Relaxed point defects in Cu2MgSiS4 (Pmn21)

Each is one defect in a periodic cell, named by the atoms that it adds and removes. Nearby atoms may have rearranged, and its site needn't be the most stable one. Unless it was free, the lattice is the bulk crystal's, which may come from another functional.

S in place of one Mg atom (Cu16Mg7S33Si8, charge -4), loosely relaxed in r2SCAN+rVV10:
64
Lattice="7.5178 6.3788 -6.153 7.5178 -6.3788 -6.153 -7.5178 6.3788 -6.153" pbc="T T T"
S 7.538 4.457 -16.383
S 5.577 7.541 -16.17
Cu 5.557 5.345 -15.549
S 3.751 1.923 -13.454
S 3.612 8.324 -13.408
S 11.344 2.136 -13.247
S 5.689 5.232 -13.236
S 1.781 5.306 -13.152
S 7.533 2.378 -13.064
Cu 5.678 1.162 -12.482
Cu 1.874 1.067 -12.407
Mg 3.716 4.083 -12.378
Si 7.466 4.381 -12.405
Cu 13.192 1.098 -12.295
Cu 9.435 1.415 -12.29
Cu 1.851 7.436 -12.272
Cu 5.182 7.094 -12.186
S 7.786 -1.67 -10.273
S 0.027 4.357 -10.341
S 7.505 4.458 -10.259
S 2.11 0.991 -10.161
S 5.611 0.966 -10.213
S 9.576 1.145 -10.071
S -2.083 7.405 -10.138
S 3.832 3.942 -9.966
S 1.933 7.453 -10.012
S 3.786 -2.306 -9.893
S 5.235 7.142 -9.822
Cu 5.76 -1.217 -9.356
Si 3.845 1.862 -9.401
Si 11.343 2.091 -9.37
Cu -1.82 5.227 -9.373
Mg -0.086 8.589 -9.356
Mg 7.519 2.207 -9.325
Cu 1.926 -1.077 -9.242
Cu 9.653 -1.015 -9.235
Si 3.656 8.403 -9.226
Cu 5.617 5.022 -9.081
Cu 1.892 4.632 -9.042
S 1.173 2.884 -7.563
S 4.043 1.708 -7.308
S 5.891 -1.09 -7.072
S -1.584 5.428 -7.129
S 7.537 -4.14 -7.039
S 1.609 -0.87 -6.964
S 1.769 5.74 -6.976
S 7.595 2.302 -6.885
S -5.681 5.24 -6.947
S 5.759 5.254 -6.866
Mg 3.354 3.933 -6.569
Mg 3.732 -1.973 -6.268
Si 0.144 4.292 -6.33
Si 7.566 -2.145 -6.246
Cu 5.871 1.034 -6.21
Mg -3.281 3.991 -6.152
Si 7.568 4.334 -6.216
Cu 1.056 1.209 -6.078
S -1.089 2.547 -5.674
S 3.783 4.068 -4.023
S 1.913 1.075 -3.93
S 3.758 -2.217 -3.826
Mg -0.237 2.388 -3.402
Si 3.691 2.075 -3.288
Cu 1.884 -1.091 -3.077

S in place of one Mg atom (Cu16Mg7S33Si8, charge -1, atomic moments summing to 0.8 μB), relaxed in r2SCAN+rVV10:
64
Lattice="7.5178 6.3788 -6.153 7.5178 -6.3788 -6.153 -7.5178 6.3788 -6.153" pbc="T T T"
S 7.51 4.481 -16.38
S 5.492 7.499 -16.204
Cu 5.594 5.37 -15.443
S 11.24 1.931 -13.29
S 3.721 1.952 -13.321
S 3.689 8.331 -13.338
S 5.798 5.33 -13.161
S 1.724 5.359 -13.097
S 7.499 2.282 -13.012
Cu 1.763 1.193 -12.351
Mg 3.753 4.2 -12.394
Si 7.513 4.319 -12.384
Cu 5.619 1.133 -12.34
Cu 9.35 1.082 -12.323
Cu 13.177 1.186 -12.296
Cu 5.416 7.38 -12.261
Cu 1.835 7.509 -12.3
S -0.03 4.322 -10.28
S 7.508 4.474 -10.251
S 7.54 -1.735 -10.113
S 2.205 0.921 -10.107
S 5.569 1.072 -10.062
S 9.532 1.063 -10.058
S 3.83 -2.344 -9.972
S 5.405 7.324 -9.975
S -2.02 7.401 -10.011
S 1.987 7.415 -10.03
S 11.296 -2.283 -9.931
S 3.707 4.098 -9.934
Cu 1.967 -1.264 -9.295
Si 11.3 2.04 -9.339
Si 3.864 2.079 -9.312
Mg 7.568 2.25 -9.285
Cu -1.853 5.202 -9.275
Cu 1.778 5.241 -9.278
Si 3.722 8.396 -9.264
Mg -0.016 8.611 -9.308
Cu 5.579 -1.074 -9.192
Cu 9.503 -1.068 -9.189
Cu 5.59 5.173 -9.199
S 0.892 1.777 -8.721
S 3.837 1.959 -7.171
S 7.48 -4.055 -7.024
S 1.757 -1.109 -7.002
S 1.678 5.296 -6.982
S -5.81 5.368 -6.971
S -1.729 5.358 -6.971
S 5.771 -1.017 -6.949
S 5.787 5.362 -6.949
S 7.507 2.311 -6.839
Cu 1.727 1.186 -6.614
S -0.22 2.299 -6.262
Mg -3.758 4.176 -6.278
Mg 3.797 -2.224 -6.17
Si 7.504 -2.063 -6.205
Mg 3.739 4.211 -6.224
Si 7.508 4.348 -6.205
Cu 5.678 1.127 -6.122
Si -0.041 4.389 -6.075
S 2.079 1.046 -4.004
S 3.726 -2.264 -3.741
Mg -0.025 2.262 -3.432
Si 3.756 2.049 -3.162
Cu 1.877 -1.061 -3.098

S in place of one Mg atom (Cu16Mg7S33Si8, charge -3, atomic moments summing to 0.8 μB), relaxed in r2SCAN+rVV10:
64
Lattice="7.5178 6.3788 -6.153 7.5178 -6.3788 -6.153 -7.5178 6.3788 -6.153" pbc="T T T"
S 7.515 4.441 -16.386
S 5.585 7.538 -16.137
Cu 5.569 5.352 -15.496
S 3.803 1.891 -13.393
S 3.67 8.396 -13.316
S 11.305 2.095 -13.237
S 1.76 5.317 -13.177
S 5.677 5.263 -13.193
S 7.501 2.346 -13.013
Cu 5.691 1.031 -12.399
Cu 1.857 1.152 -12.403
Mg 3.698 4.081 -12.376
Si 7.448 4.375 -12.402
Cu 13.185 1.14 -12.265
Cu 1.875 7.431 -12.27
Cu 9.411 1.399 -12.212
Cu 5.177 7.204 -12.159
S -0.017 4.372 -10.394
S 7.666 -1.776 -10.284
S 7.496 4.485 -10.259
S 2.098 0.974 -10.169
S 5.574 0.996 -10.117
S -1.984 7.388 -10.088
S 3.754 -2.358 -9.963
S 9.577 1.118 -9.991
S 1.942 7.352 -9.987
S 3.781 3.989 -9.946
S 5.268 7.232 -9.846
Cu 5.67 -1.224 -9.369
Si 3.781 1.907 -9.38
Cu 1.928 -1.115 -9.291
Cu 9.559 -1.089 -9.275
Si 11.358 2.076 -9.313
Mg 7.525 2.234 -9.317
Cu -1.823 5.208 -9.311
Mg -0.026 8.588 -9.305
Si 3.648 8.388 -9.214
Cu 1.814 5.002 -9.082
Cu 5.594 5.089 -9.128
S 1.058 3.037 -7.911
S 3.907 1.771 -7.229
S 7.516 -4.118 -7.05
S 5.823 -1.069 -7.096
S 1.645 -0.975 -7.016
S -5.839 5.336 -7.005
S -1.646 5.254 -7.038
S 7.559 2.288 -6.867
S 5.717 5.292 -6.889
S 1.732 5.705 -6.855
Mg 3.483 4.067 -6.479
Cu 1.622 1.318 -6.439
Si 7.525 -2.102 -6.298
Mg -3.72 4.244 -6.26
Si 0.131 4.154 -6.334
Mg 3.737 -2.035 -6.217
Cu 5.771 1.048 -6.2
Si 7.485 4.317 -6.21
S -0.474 2.029 -5.83
S 2.105 1.05 -3.987
S 3.803 4.061 -3.941
S 3.756 -2.241 -3.782
Mg -0.075 2.26 -3.418
Si 3.799 2.048 -3.227
Cu 1.89 -1.069 -3.128

S in place of one Si atom (Cu16Mg8S33Si7, charge +1, atomic moments summing to 0.8 μB), loosely relaxed in r2SCAN+rVV10:
64
Lattice="7.5178 6.3788 -6.153 7.5178 -6.3788 -6.153 -7.5178 6.3788 -6.153" pbc="T T T"
S 7.517 4.461 -16.386
S 5.464 7.403 -16.192
Cu 5.617 5.246 -15.39
S 3.754 1.943 -13.31
S 11.273 1.929 -13.309
S 3.769 8.34 -13.299
S 5.794 5.342 -13.125
S 1.732 5.363 -13.081
S 7.513 2.296 -12.997
Mg 3.765 4.18 -12.365
Si 7.516 4.327 -12.353
Cu 1.872 1.125 -12.307
Cu 5.635 1.101 -12.327
Cu 9.388 1.099 -12.324
Cu 13.16 1.123 -12.304
Cu 1.869 7.529 -12.314
Cu 5.681 7.494 -12.332
S -0.007 4.459 -10.226
S 7.515 4.451 -10.225
S -2.034 7.443 -10.055
S 5.475 7.409 -10.05
S 7.528 -1.948 -9.971
S 2.053 1.022 -10.042
S 5.478 1.04 -10.038
S 9.554 1.04 -10.036
S 2.029 7.435 -10.05
S 3.766 -2.28 -9.922
S 11.271 -2.277 -9.925
S 3.751 4.098 -9.918
Mg 0 2.181 -9.396
Si 3.756 2.06 -9.284
Si 11.277 2.062 -9.283
Mg 7.516 2.208 -9.298
Cu -1.905 5.298 -9.253
Si 3.762 8.438 -9.294
Mg -0.002 8.608 -9.299
Cu 1.901 -1.135 -9.239
Cu 5.636 -1.135 -9.19
Cu 9.413 -1.126 -9.182
Cu 1.888 5.289 -9.243
Cu 5.617 5.252 -9.238
S 3.75 1.958 -7.147
S -1.77 5.413 -7.052
S 1.722 -1.044 -6.973
S -5.804 5.355 -6.972
S 1.738 5.396 -7.035
S 5.795 5.353 -6.972
S 5.78 -1.02 -6.933
S 0.009 2.172 -6.905
S 7.515 -4.094 -6.793
S 7.518 2.297 -6.849
Mg 3.75 -2.21 -6.216
Si 7.515 -2.044 -6.212
Cu 1.848 1.103 -6.178
Cu 5.65 1.146 -6.166
Mg -3.773 4.208 -6.225
S -0.001 4.234 -6.225
Mg 3.767 4.202 -6.225
Si 7.515 4.335 -6.213
S 2.039 1.031 -3.896
S 3.755 -2.282 -3.771
Cu 1.894 -1.124 -3.083
Mg -0.002 2.136 -3.08
Si 3.752 2.063 -3.142

Cu in place of one S atom (Cu17Mg8S31Si8, charge -1), relaxed in r2SCAN+rVV10:
64
Lattice="7.5178 6.3788 -6.153 7.5178 -6.3788 -6.153 -7.5178 6.3788 -6.153" pbc="T T T"
S 7.52 4.418 -16.383
S 5.61 7.531 -16.175
Cu 5.669 5.351 -15.395
Si 3.845 8.493 -15.443
S 3.746 1.967 -13.303
S 11.292 1.967 -13.302
S 1.749 5.31 -13.298
S 3.748 8.305 -13.312
S 5.784 5.35 -13.11
S 7.519 2.322 -13.019
Si 7.519 4.353 -12.363
Cu 1.836 1.128 -12.316
Cu 13.202 1.126 -12.314
Cu 5.649 1.242 -12.3
Cu 9.39 1.242 -12.299
Mg 3.697 4.222 -12.339
Cu 1.843 7.382 -12.318
Cu 5.648 7.519 -12.327
Cu 0.001 4.818 -10.535
S 7.519 4.47 -10.216
S 7.519 -1.917 -10.133
S 5.427 1.147 -10.052
S 5.413 7.389 -10.07
S 3.664 -2.295 -9.951
S 9.61 1.146 -10.05
S 1.911 1.153 -10.024
S -2.009 7.338 -10.017
S 2.01 7.337 -10.016
S 11.372 -2.293 -9.95
S 3.566 4.177 -9.856
Cu 5.509 -1.063 -9.38
Cu 9.527 -1.063 -9.375
Si 3.676 2.116 -9.29
Mg 7.519 2.215 -9.281
Mg 0.002 2.719 -9.251
Cu 5.545 5.212 -9.264
Si 3.719 8.43 -9.287
Mg 0.001 8.534 -9.324
Cu 1.852 -1.026 -9.242
Cu -1.541 5.303 -8.929
Cu 1.535 5.305 -8.925
S 3.771 1.927 -7.159
S 7.518 -4.242 -7.119
S 5.765 -1.068 -7.149
S 1.735 -1.028 -6.957
S -5.798 5.325 -6.977
S 5.8 5.325 -6.978
S 0.001 2.326 -6.78
S 7.519 2.256 -6.828
S -1.756 5.393 -6.735
S 1.758 5.393 -6.733
Si 7.514 -2.208 -6.426
Mg 3.821 -2.157 -6.186
Cu 5.674 1.003 -6.166
Cu 1.872 1.142 -6.175
Mg -3.792 4.149 -6.228
Mg 3.795 4.149 -6.227
Si 7.52 4.306 -6.211
Si 0.001 4.355 -6.094
S 2.108 1.01 -3.918
S 3.954 -2.203 -3.704
Mg 0.001 2.123 -3.362
Cu 1.975 -1.167 -3.111
Si 3.801 2.053 -3.135

Cu in place of one S atom (Cu17Mg8S31Si8, charge -3), relaxed in r2SCAN+rVV10:
64
Lattice="7.5178 6.3788 -6.153 7.5178 -6.3788 -6.153 -7.5178 6.3788 -6.153" pbc="T T T"
S 7.472 4.374 -16.372
S 5.621 7.566 -16.164
Cu 5.61 5.379 -15.441
S 11.281 1.946 -13.296
S 3.728 8.27 -13.296
S 3.705 2.022 -13.189
S 1.633 5.306 -13.148
S 5.785 5.342 -13.12
S 7.529 2.32 -13.013
Si 7.518 4.354 -12.365
Cu 13.196 1.126 -12.301
Cu 1.815 1.153 -12.268
Cu 9.379 1.183 -12.303
Cu 5.629 1.261 -12.294
Mg 3.658 4.252 -12.34
Cu 5.649 7.504 -12.31
Cu 1.832 7.397 -12.214
Cu -0.075 4.882 -10.372
S -1.394 6.648 -10.403
S 7.461 -2.02 -10.187
S 7.584 4.507 -10.22
S 1.999 1.071 -9.995
S 5.492 1.071 -10.034
S 9.55 1.115 -10.044
S 5.464 7.407 -10.044
S 11.168 -2.028 -9.862
S 3.76 4.125 -9.875
S 1.964 7.29 -9.922
Cu 5.441 -1.198 -9.511
Si 11.322 2.038 -9.281
Si 3.756 2.074 -9.287
Mg 7.516 2.256 -9.291
Mg 0.185 2.709 -9.316
Si 3.689 8.36 -9.292
Mg -0.372 8.459 -9.331
Cu 1.824 -1.094 -9.223
Cu 9.254 -1.009 -9.232
Cu 5.649 5.246 -9.226
Si -3.282 8.692 -9.192
Cu 1.804 5.007 -9.006
Cu -2.031 5.101 -8.908
S 5.703 -1.182 -7.306
S 7.512 -4.238 -7.078
S 3.806 1.949 -7.147
S -5.809 5.349 -6.958
S 1.727 -1.003 -6.948
S 7.543 2.273 -6.862
S 5.784 5.311 -6.947
S 0.021 2.266 -6.814
S -1.731 5.384 -6.768
S 1.766 5.351 -6.791
Si 7.362 -2.218 -6.267
Cu 5.647 0.905 -6.341
Mg -3.781 4.15 -6.283
Mg 3.804 -2.162 -6.227
Si 0.025 4.297 -6.15
Si 7.516 4.297 -6.203
Cu 1.916 1.175 -6.071
Mg 3.781 4.152 -6.102
S 2.4 1.133 -3.862
S -3.936 4.003 -3.861
S 3.773 -2.308 -3.753
Mg 0.193 2.04 -3.328
Cu 1.995 -0.98 -3.097

Cu in place of one S atom (Cu17Mg8S31Si8, charge -2, atomic moments summing to 0.5 μB), loosely relaxed in r2SCAN+rVV10:
64
Lattice="7.5178 6.3788 -6.153 7.5178 -6.3788 -6.153 -7.5178 6.3788 -6.153" pbc="T T T"
S 7.519 4.339 -16.377
S 5.626 7.549 -16.141
Cu 5.692 5.35 -15.404
Si 3.835 8.457 -15.421
S 3.728 1.972 -13.286
S 11.309 1.973 -13.286
S 1.772 5.246 -13.308
S 3.69 8.26 -13.296
S 7.519 2.314 -13.058
S 5.789 5.361 -13.111
Si 7.519 4.344 -12.383
Cu 1.842 1.135 -12.274
Cu 13.196 1.134 -12.273
Cu 5.653 1.223 -12.321
Cu 9.385 1.222 -12.32
Mg 3.723 4.215 -12.338
Cu 5.666 7.57 -12.349
Cu 1.671 7.248 -12.23
Cu 0.002 5.478 -10.544
S 7.518 -1.936 -10.176
S 7.52 4.439 -10.23
S 5.431 1.117 -10.065
S 9.605 1.115 -10.063
S 5.493 7.42 -10.073
S 3.669 -2.286 -9.961
S 11.365 -2.285 -9.957
S 1.895 1.171 -9.989
S -2.065 7.301 -9.994
S 2.067 7.3 -9.992
S 3.633 4.147 -9.854
Mg 0.003 3.02 -9.466
Cu 5.533 -1.09 -9.389
Cu 9.5 -1.09 -9.381
Mg 0.001 8.383 -9.389
Cu 1.828 -1.027 -9.251
Si 3.685 2.08 -9.267
Mg 7.519 2.186 -9.308
Cu 5.583 5.243 -9.258
Si 3.777 8.437 -9.283
Cu -1.714 5.196 -8.972
Cu 1.714 5.195 -8.971
S 5.741 -1.131 -7.163
S 3.83 1.881 -7.142
S 7.518 -4.186 -6.979
S 1.729 -1.017 -6.959
S -5.798 5.336 -6.963
S 5.8 5.335 -6.962
S 0.001 2.342 -6.921
S 7.519 2.266 -6.871
S -1.76 5.374 -6.76
S 1.763 5.373 -6.758
Mg 3.794 -2.164 -6.186
Si 7.512 -2.111 -6.244
Cu 1.854 1.192 -6.197
Mg -3.788 4.12 -6.239
Mg 3.791 4.118 -6.236
Si 7.519 4.297 -6.211
Cu 5.848 0.868 -6.079
Si 0.001 4.32 -6.143
S 2.028 1.041 -3.921
S 3.888 -2.233 -3.702
Mg 0.002 2.17 -3.209
Cu 1.939 -1.136 -3.106
Si 3.743 2.058 -3.129

Cu in place of one Mg atom (Cu17Mg7S32Si8, charge -1), relaxed in r2SCAN+rVV10:
64
Lattice="7.5178 6.3788 -6.153 7.5178 -6.3788 -6.153 -7.5178 6.3788 -6.153" pbc="T T T"
S 7.52 4.425 -16.377
S 5.597 7.483 -16.152
Cu 5.63 5.31 -15.404
S 3.753 1.939 -13.303
S 11.287 1.937 -13.303
S 3.771 8.316 -13.305
S 1.715 5.33 -13.115
S 5.798 5.344 -13.115
S 7.521 2.282 -12.993
Mg 3.756 4.184 -12.367
Si 7.52 4.327 -12.363
Cu 1.862 1.135 -12.269
Cu 5.65 1.117 -12.306
Cu 9.391 1.117 -12.306
Cu 13.184 1.132 -12.27
Cu 1.871 7.496 -12.322
Cu 5.692 7.532 -12.317
S 7.519 -1.939 -10.25
S -0.001 4.326 -10.207
S 7.519 4.424 -10.222
S 5.441 1.034 -10.038
S 9.597 1.031 -10.039
S 1.925 1.105 -10
S -2.033 7.409 -10.043
S 2.036 7.41 -10.045
S 5.478 7.415 -10.048
S 3.746 -2.281 -9.924
S 11.292 -2.282 -9.922
S 3.755 4.095 -9.92
Si 3.69 2.047 -9.293
Si 11.349 2.044 -9.295
Mg 7.52 2.163 -9.322
Cu -1.865 5.234 -9.258
Cu 1.858 5.24 -9.258
Si 3.757 8.436 -9.287
Mg 0.001 8.564 -9.297
Cu 1.892 -1.064 -9.248
Cu 5.624 -1.13 -9.239
Cu 9.413 -1.13 -9.238
Cu 0.005 2.234 -9.24
Cu 5.621 5.252 -9.229
S 3.751 1.938 -7.15
S 1.725 -1.034 -6.96
S 5.805 -1.05 -6.963
S -5.794 5.345 -6.953
S -1.718 5.344 -6.978
S 1.719 5.343 -6.977
S 5.798 5.346 -6.954
S 7.52 -4.102 -6.881
S 0.002 2.289 -6.938
S 7.52 2.282 -6.861
Mg 3.765 -2.197 -6.215
Si 7.519 -2.086 -6.172
Cu 5.651 1.115 -6.167
Cu 1.831 1.154 -6.163
Mg -3.745 4.18 -6.231
Mg 3.749 4.181 -6.23
Si 0 4.289 -6.243
Si 7.52 4.318 -6.205
S 2.041 1.036 -3.894
S 3.761 -2.286 -3.767
Mg 0.001 2.205 -3.166
Cu 1.896 -1.125 -3.073
Si 3.764 2.056 -3.134

Cu in place of one Si atom (Cu17Mg8S32Si7, charge -3), relaxed in r2SCAN+rVV10:
64
Lattice="7.5178 6.3788 -6.153 7.5178 -6.3788 -6.153 -7.5178 6.3788 -6.153" pbc="T T T"
S 7.516 4.397 -16.388
S 5.497 7.437 -16.203
Cu 5.622 5.259 -15.417
S 3.719 1.985 -13.321
S 11.309 1.984 -13.321
S 3.767 8.329 -13.308
S 5.786 5.271 -13.139
S 1.727 5.373 -13.038
S 7.514 2.239 -12.938
Mg 3.748 4.186 -12.376
Si 7.516 4.285 -12.37
Cu 1.844 1.124 -12.323
Cu 5.589 1.088 -12.321
Cu 9.433 1.088 -12.324
Cu 13.185 1.124 -12.323
Cu 5.653 7.439 -12.332
Cu 1.86 7.561 -12.325
S -0.002 4.439 -10.2
S 7.517 4.42 -10.226
S 7.516 -1.86 -10.1
S -2.041 7.464 -10.061
S 2.036 7.464 -10.063
S 5.444 1.016 -10.039
S 9.587 1.016 -10.039
S 2.017 1.059 -10.049
S 5.47 7.41 -10.047
S 3.775 -2.264 -9.93
S 11.258 -2.263 -9.931
S 3.766 4.089 -9.948
Mg 7.516 2.133 -9.373
Cu 1.894 -1.12 -9.264
Si 3.754 2.061 -9.286
Si 11.278 2.06 -9.287
Si 3.769 8.461 -9.298
Cu -1.936 5.299 -9.229
Cu 1.931 5.301 -9.228
Cu 5.619 5.257 -9.227
Mg -0.002 8.534 -9.227
Cu 5.647 -1.135 -9.142
Cu 9.386 -1.135 -9.142
Mg -0.002 2.223 -9.142
S 3.748 1.95 -7.154
S 1.729 -1.108 -6.985
S -5.793 5.328 -6.951
S 5.792 5.328 -6.952
S -1.808 5.403 -7.018
S 1.805 5.401 -7.017
S 7.515 -4.081 -6.882
S 5.787 -1.006 -6.886
S 7.515 2.295 -6.906
S -0.002 2.112 -6.82
Mg -3.651 4.227 -6.25
Mg 3.651 4.228 -6.25
Mg 3.767 -2.194 -6.223
Si 7.516 -2.061 -6.17
Cu 1.861 1.061 -6.18
Cu 5.655 1.18 -6.169
Cu -0.002 4.279 -6.197
Si 7.517 4.317 -6.224
S 2.045 1.032 -3.895
S 3.748 -2.29 -3.796
Mg -0.001 2.315 -3.252
Cu 1.896 -1.12 -3.073
Si 3.745 2.083 -3.144

Cu in place of one Si atom (Cu17Mg8S32Si7, charge -2, atomic moments summing to 0.9 μB), relaxed in r2SCAN+rVV10:
64
Lattice="7.5178 6.3788 -6.153 7.5178 -6.3788 -6.153 -7.5178 6.3788 -6.153" pbc="T T T"
S 7.516 4.406 -16.387
S 5.485 7.424 -16.207
Cu 5.624 5.256 -15.409
S 3.738 1.968 -13.315
S 11.294 1.967 -13.315
S 3.764 8.322 -13.307
S 5.8 5.301 -13.131
S 7.516 2.231 -12.953
S 1.73 5.37 -13.042
Mg 3.754 4.186 -12.379
Si 7.516 4.283 -12.364
Cu 1.851 1.131 -12.325
Cu 5.6 1.057 -12.326
Cu 9.431 1.056 -12.326
Cu 13.181 1.129 -12.324
Cu 5.685 7.475 -12.349
Cu 1.861 7.553 -12.315
S 7.516 4.417 -10.226
S -0.002 4.451 -10.202
S 7.516 -1.845 -10.087
S 2.029 1.045 -10.054
S -2.044 7.447 -10.052
S 2.04 7.448 -10.054
S 5.483 7.421 -10.054
S 5.453 1.021 -10.038
S 9.578 1.022 -10.038
S 3.769 -2.269 -9.918
S 11.263 -2.269 -9.918
S 3.771 4.087 -9.947
Cu 1.891 -1.122 -9.256
Si 3.753 2.059 -9.286
Mg 7.516 2.145 -9.346
Si 11.278 2.059 -9.287
Mg -0.002 8.544 -9.25
Si 3.77 8.453 -9.296
Cu 5.633 -1.125 -9.152
Cu 9.399 -1.125 -9.151
Mg -0.002 2.211 -9.235
Cu -1.938 5.286 -9.223
Cu 1.933 5.288 -9.222
Cu 5.623 5.263 -9.237
S 3.75 1.944 -7.153
S 1.714 -1.077 -6.979
S -5.806 5.342 -6.963
S 1.835 5.349 -7.003
S 5.803 5.341 -6.964
S -1.841 5.351 -7.003
S 7.515 -4.078 -6.863
S 5.784 -1.009 -6.89
S -0.002 2.189 -6.887
S 7.515 2.293 -6.886
Mg 3.76 -2.193 -6.226
Si 7.516 -2.053 -6.173
Cu 1.829 1.096 -6.196
Cu 5.653 1.173 -6.161
Mg -3.725 4.211 -6.234
Mg 3.721 4.211 -6.234
Cu -0.004 4.315 -6.168
Si 7.517 4.321 -6.222
S 2.032 1.042 -3.901
S 3.742 -2.291 -3.794
Mg -0.002 2.312 -3.21
Cu 1.891 -1.114 -3.083
Si 3.745 2.074 -3.144

Mg in place of one S atom (Cu16Mg9S31Si8, charge +2), relaxed in r2SCAN+rVV10:
64
Lattice="7.5178 6.3788 -6.153 7.5178 -6.3788 -6.153 -7.5178 6.3788 -6.153" pbc="T T T"
S 7.53 4.514 -16.379
S 5.431 7.388 -16.148
Si 3.743 8.436 -15.366
Cu 5.603 5.228 -15.348
S 11.201 1.691 -13.272
S 3.714 1.911 -13.257
S 3.692 8.283 -13.232
S 1.693 5.266 -13.07
S 5.845 5.417 -13.09
S 7.409 2.309 -12.983
Mg 3.852 4.163 -12.421
Si 0.122 10.734 -12.361
Cu 1.802 1.113 -12.308
Cu 5.594 1.082 -12.279
Si 7.524 4.363 -12.316
Cu 5.664 7.604 -12.302
Cu 13.167 1.107 -12.244
Cu 1.806 7.395 -12.239
Cu 9.296 1.573 -12.086
Cu 1.96 5.265 -10.397
S 7.54 -1.882 -10.294
S -0.091 4.359 -10.25
S 7.534 4.431 -10.186
S -2.104 7.445 -10.061
S 2.004 1.042 -10.044
S 5.444 1.047 -10.019
S 9.512 1.049 -9.951
S 5.427 7.403 -10.039
S 3.803 4.124 -9.907
S 1.914 7.472 -9.915
S 3.74 -2.293 -9.842
S 11.227 -2.287 -9.836
Cu 5.65 -1.123 -9.27
Si 3.713 2.05 -9.28
Si 3.755 8.439 -9.264
Mg -0.17 8.705 -9.273
Cu 1.895 -1.093 -9.177
Cu 9.361 -1.114 -9.215
Mg -0.038 2.123 -9.233
Mg 7.455 2.202 -9.229
Cu -1.906 5.29 -9.215
Cu 5.663 5.276 -9.211
Mg 1.955 5.924 -7.778
S 3.661 1.925 -7.155
S 5.742 -1.092 -6.991
S 5.89 5.345 -6.958
S -1.702 5.361 -6.974
S 7.457 -4.157 -6.908
S 1.761 -1.075 -6.913
S -5.681 5.326 -6.946
S 0.015 2.349 -6.818
S 7.489 2.278 -6.766
Si 0.177 4.472 -6.319
Mg 3.76 -2.31 -6.178
Si 7.439 -2.146 -6.238
Cu 5.581 1.054 -6.195
Mg -3.654 4.153 -6.162
Cu 1.797 1.101 -6.125
Mg 4.694 3.606 -5.81
S 1.99 1.018 -3.859
S 3.769 -2.303 -3.736
Mg -0.033 2.251 -3.236
Cu 1.916 -1.136 -3.06
Si 3.679 2.037 -3.072

Mg in place of one S atom (Cu16Mg9S31Si8, charge -2), loosely relaxed in r2SCAN+rVV10:
64
Lattice="7.5178 6.3788 -6.153 7.5178 -6.3788 -6.153 -7.5178 6.3788 -6.153" pbc="T T T"
S 7.483 4.453 -16.429
S 5.486 7.479 -16.292
Cu 5.579 5.317 -15.509
S 11.316 1.971 -13.342
S 3.82 8.341 -13.31
S 3.797 1.918 -13.231
S 5.656 5.149 -13.228
S 1.702 5.399 -13.083
S 7.458 2.259 -12.909
Mg 6.168 7.489 -12.607
Cu 1.754 1.193 -12.449
Cu 13.266 1.182 -12.415
Si 7.463 4.35 -12.383
Cu 1.829 7.597 -12.36
Cu 9.418 1.301 -12.269
Mg 3.631 4.127 -12.293
Cu 5.647 1.034 -12.214
S -0.009 4.358 -10.271
S 1.95 1.096 -10.188
S 7.445 4.374 -10.22
S 7.473 -1.595 -10.129
S 1.975 7.488 -10.077
S 5.423 7.501 -10.12
S 3.723 -2.236 -9.979
S 9.6 1.078 -10.011
S -1.925 7.446 -10.031
S 11.271 -2.306 -9.934
S 5.337 1.093 -9.943
S 3.688 4.159 -9.86
Cu 1.869 -1.036 -9.359
Si 3.582 2.104 -9.258
Mg 7.475 2.097 -9.324
Si 11.318 2.104 -9.309
Cu 5.605 5.358 -9.283
Si 3.714 8.486 -9.32
Cu 5.503 -1.07 -9.154
Cu 9.464 -1.127 -9.185
Cu -1.809 5.278 -9.181
Cu 1.792 5.34 -9.221
Si -3.632 8.428 -9.214
Mg 0.027 8.642 -9.202
Mg -0.012 2.176 -9.047
S 7.498 -3.998 -7.131
S 1.756 -1.292 -7.092
S 3.322 1.94 -7.128
S -5.847 5.331 -7.003
S 5.736 5.348 -6.984
S 1.754 5.584 -6.956
S 5.737 -0.963 -6.908
S 7.398 2.274 -6.87
S -1.617 5.289 -6.918
Cu 0.808 2.228 -6.673
Si 7.479 -2.055 -6.253
Mg 3.62 4.196 -6.252
Mg -3.722 4.262 -6.282
Si 7.459 4.323 -6.255
Mg 3.79 -2.232 -6.175
Cu 5.385 1.24 -6.171
Si 0.216 4.26 -6.122
Cu 0.942 0.186 -5.486
S 2.184 1.05 -3.77
Mg 0.112 2.35 -3.793
S 3.775 -2.222 -3.728
Cu 1.814 -1.106 -3.159
